Relaxed structures from a DFT study of SiF adsorbed on Ni/Si-terminated NiSi(010) (axes b < a < c)

They can include metastable forms and reference structures, such as a clean host or a free molecule. Learned potentials proposed many of the starting structures, and made any amorphous part.

A slab (FNi40Si41), relaxed in rev-vdW-DF2 with the first 32 atoms held:
82
Lattice="11.2008 0 0 -5.6004 10.3126 0 0 0 22.5" pbc="T T F"
Ni 1.742 0.04 6
Ni 7.342 0.04 6
Si -0.473 0.931 6
Si 5.128 0.931 6
Ni 1.058 2.618 6
Ni 6.659 2.618 6
Si 3.273 3.509 6
Si 8.873 3.509 6
Ni 1.742 5.196 6
Ni 7.343 5.196 6
Si -0.473 6.087 6
Si 5.128 6.087 6
Ni 1.058 7.774 6
Ni 6.659 7.774 6
Si -2.328 8.666 6
Si 3.273 8.666 6
Si 2.328 1.647 7.682
Si 7.928 1.647 7.682
Ni -1.058 2.538 7.682
Ni 4.542 2.538 7.682
Si 0.473 4.225 7.682
Si 6.073 4.225 7.682
Ni -1.742 5.117 7.682
Ni 3.858 5.117 7.682
Si -3.273 6.803 7.682
Si 2.328 6.803 7.682
Ni -1.058 7.695 7.682
Ni 4.542 7.695 7.682
Si 0.473 9.382 7.682
Si 6.073 9.382 7.682
Ni -1.742 10.273 7.682
Ni 3.858 10.273 7.682
Ni 7.349 0.055 9.349
Si 5.144 0.939 9.34
Ni 1.045 2.63 9.344
Si 3.263 3.528 9.341
Si -2.341 8.672 9.343
Si 3.263 8.677 9.345
Ni 1.733 0.05 9.359
Si -0.491 0.939 9.365
Ni 6.662 2.632 9.378
Si 8.861 3.518 9.354
Ni 1.742 5.207 9.362
Ni 7.354 5.212 9.363
Si -0.468 6.089 9.352
Si 5.145 6.09 9.351
Ni 1.058 7.78 9.351
Ni 6.67 7.787 9.389
Si 2.345 1.658 11.007
Ni -1.109 2.542 11.03
Ni 4.528 2.561 10.999
Si 0.456 4.204 11.024
Si 6.084 4.231 11.049
Ni 3.901 5.126 11.048
Si 2.343 6.805 11.039
Ni -1.068 7.69 11.003
Ni 4.537 7.7 11.01
Si 0.452 9.374 10.989
Si 6.03 9.406 11.031
Ni -1.726 10.277 11.002
Si 7.875 1.584 11.109
Ni -1.723 5.126 11.052
Si -3.227 6.82 11.075
Ni 3.83 10.269 11.063
Ni 1.697 0.125 12.537
Ni 1.766 5.202 12.55
Ni 1.061 2.647 12.558
Ni 6.622 2.643 12.6
Ni 7.35 5.245 12.598
Ni 6.686 7.863 12.56
Si -0.433 0.941 12.682
Si 5.078 0.992 12.717
Si 3.202 3.459 12.68
Si 8.766 3.478 12.668
Si -0.343 6.009 12.672
Si 5.235 6.117 12.665
Ni 1.04 7.795 12.662
Si 3.198 8.61 12.659
Si -2.382 8.765 12.742
Ni 1.601 10.272 12.697
Si -0.314 9.129 13.91
F -0.232 9.136 15.524

A slab (FNi40Si41), relaxed in rev-vdW-DF2 with the first 32 atoms held:
82
Lattice="11.2008 0 0 -5.6004 10.3126 0 0 0 22.5" pbc="T T F"
Ni 1.742 0.04 6
Ni 7.342 0.04 6
Si -0.473 0.931 6
Si 5.128 0.931 6
Ni 1.058 2.618 6
Ni 6.659 2.618 6
Si 3.273 3.509 6
Si 8.873 3.509 6
Ni 1.742 5.196 6
Ni 7.343 5.196 6
Si -0.473 6.087 6
Si 5.128 6.087 6
Ni 1.058 7.774 6
Ni 6.659 7.774 6
Si -2.328 8.666 6
Si 3.273 8.666 6
Si 2.328 1.647 7.682
Si 7.928 1.647 7.682
Ni -1.058 2.538 7.682
Ni 4.542 2.538 7.682
Si 0.473 4.225 7.682
Si 6.073 4.225 7.682
Ni -1.742 5.117 7.682
Ni 3.858 5.117 7.682
Si -3.273 6.803 7.682
Si 2.328 6.803 7.682
Ni -1.058 7.695 7.682
Ni 4.542 7.695 7.682
Si 0.473 9.382 7.682
Si 6.073 9.382 7.682
Ni -1.742 10.273 7.682
Ni 3.858 10.273 7.682
Si -0.446 0.934 9.344
Ni 6.652 2.629 9.343
Si 3.269 3.514 9.348
Si 8.851 3.525 9.333
Si -0.477 6.104 9.346
Ni 1.052 7.789 9.35
Si 3.26 8.676 9.34
Ni 7.338 0.048 9.37
Ni 1.752 0.053 9.37
Si 5.129 0.927 9.356
Ni 1.08 2.632 9.39
Ni 1.745 5.205 9.358
Ni 7.335 5.211 9.352
Si 5.133 6.08 9.355
Ni 6.652 7.782 9.36
Si -2.342 8.682 9.35
Si 7.96 1.654 11.012
Ni 4.541 2.517 10.989
Ni -1.057 2.551 10.971
Si 6.063 4.196 11.049
Si 0.43 4.269 11.018
Ni -1.754 5.135 11.023
Ni 3.867 5.109 11.041
Si 2.341 6.797 11.02
Ni -1.102 7.704 11.016
Ni 4.525 7.698 11.002
Si 0.435 9.384 11.031
Si 6.069 9.368 11.042
Ni 3.887 10.275 11.018
Si 2.382 1.663 11.084
Si -3.307 6.773 11.064
Ni -1.724 10.275 11.072
Ni 7.357 0.06 12.515
Ni 1.026 2.699 12.519
Ni 1.057 7.812 12.546
Ni 1.727 0.075 12.583
Si -0.388 0.944 12.626
Ni 6.716 2.637 12.626
Si 8.827 3.478 12.621
Ni 7.308 5.191 12.632
Ni 1.681 5.275 12.568
Ni 6.619 7.785 12.596
Si 3.198 8.631 12.647
Si 3.155 3.559 12.73
Si -0.45 6.106 12.684
Si 5.158 6.056 12.682
Si -2.45 8.616 12.66
Si 5.219 0.832 12.805
Si 4.975 2.889 14.013
F 5.015 3 15.623
